Relaxed point defects in Sr4Cu2O7 (P21/c)

Each is one defect in a periodic cell, named by the atoms that it adds and removes. Nearby atoms may have rearranged, and its site needn't be the most stable one. Unless it was free, the lattice is the bulk crystal's, which may come from another functional.

Cu in place of one Sr atom (Cu17O56Sr31, charge +1), loosely relaxed in r2SCAN:
104
Lattice="0 10.897 0 -2.3989 5.4485 -9.8328 -13.4217 0 0.0065" pbc="T T T"
O -9.118 5.447 -9.816
O -15.78 10.871 -9.789
O -15.728 5.775 -9.46
O -11.341 9.443 -9.483
O -11.366 14.917 -9.465
O -4.546 15.026 -9.53
O -4.623 9.411 -9.427
Sr -11.311 6.71 -9.172
Sr -4.67 6.683 -9.173
Sr -11.303 12.161 -9.227
Sr -4.586 12.156 -9.244
Cu -9.618 9.504 -8.674
Cu -2.898 9.456 -8.721
Cu -9.631 14.945 -8.67
Cu -14.943 7.303 -8.588
Cu -2.876 15.036 -8.59
O -14.5 9.095 -8.185
O -7.861 9.427 -7.961
O -14.558 14.698 -7.978
O -7.864 14.835 -7.979
Sr -8.064 6.673 -7.805
Sr -8.07 12.118 -7.818
Sr -14.767 12.182 -7.808
O -3.077 7.908 -7.715
O -10.081 8.135 -7.593
O -10.103 13.575 -7.6
O -3.407 13.58 -7.647
O -10.253 5.411 -7.123
O -10.292 10.846 -7.145
O -3.515 10.789 -7.133
O -3.708 5.329 -7.046
Sr -5.64 3.88 -6.907
Sr -12.342 4.029 -6.923
Sr -12.285 9.333 -6.929
Sr -5.652 9.445 -6.907
O -5.803 6.792 -6.819
O -12.538 12.087 -6.776
O -5.773 12.098 -6.789
O -12.444 6.677 -6.744
Cu -4.06 6.774 -6.053
Cu -10.773 12.217 -6.079
Cu -4.003 12.193 -6.074
Cu -10.72 6.776 -6.04
Sr -9.075 3.987 -5.508
Sr -2.352 4.068 -5.52
Sr -2.343 9.372 -5.476
Sr -9.078 9.454 -5.496
O -9.049 12.173 -5.252
O -2.3 12.156 -5.276
O -9.003 6.747 -5.232
O -2.423 6.666 -5.127
O -4.546 8.25 -4.99
O -11.254 8.203 -4.898
O -11.289 13.618 -4.929
O -4.547 13.568 -4.91
O -13.507 4.162 -4.558
O -6.768 4.159 -4.582
O -6.787 9.643 -4.558
O -13.501 9.605 -4.539
Sr -13.478 6.862 -4.425
Sr -6.733 6.908 -4.328
Sr -13.45 12.313 -4.334
Sr -6.745 12.333 -4.309
Cu -11.79 4.113 -3.77
Cu -5.055 4.1 -3.761
Cu -5.059 9.581 -3.761
Cu -11.782 9.562 -3.707
O -10.023 4.189 -3.061
O -3.287 9.652 -3.064
O -3.304 4.168 -3.021
O -10.024 9.67 -3.013
Sr -10.202 12.379 -2.957
Sr -3.524 6.941 -2.881
Sr -10.207 6.967 -2.908
Sr -3.511 12.392 -2.891
O -12.257 5.501 -2.713
O -5.537 5.474 -2.69
O -5.531 10.931 -2.663
O -12.256 10.921 -2.591
O -12.456 2.748 -2.269
O -5.758 2.758 -2.224
O -12.449 8.227 -2.195
O -5.723 8.213 -2.23
Sr -1.056 4.238 -2.052
Sr -7.758 4.231 -2.019
Sr -1.071 9.64 -2.031
Sr -7.761 9.671 -1.995
O -8.003 1.476 -1.85
O -7.96 6.943 -1.855
O -1.262 1.436 -1.836
O -1.264 6.917 -1.838
Cu -12.952 1.431 -1.151
Cu -12.919 6.832 -1.157
Cu -6.196 6.844 -1.152
Cu -6.232 1.395 -1.143
Sr -11.161 4.245 -0.695
Sr -4.533 4.16 -0.59
Sr -4.521 9.633 -0.586
Sr -11.234 9.597 -0.514
O -11.191 6.876 -0.362
O -4.511 1.456 -0.341
O -4.472 6.89 -0.336
O -11.297 1.599 -0.153
O -6.713 5.447 -0.003
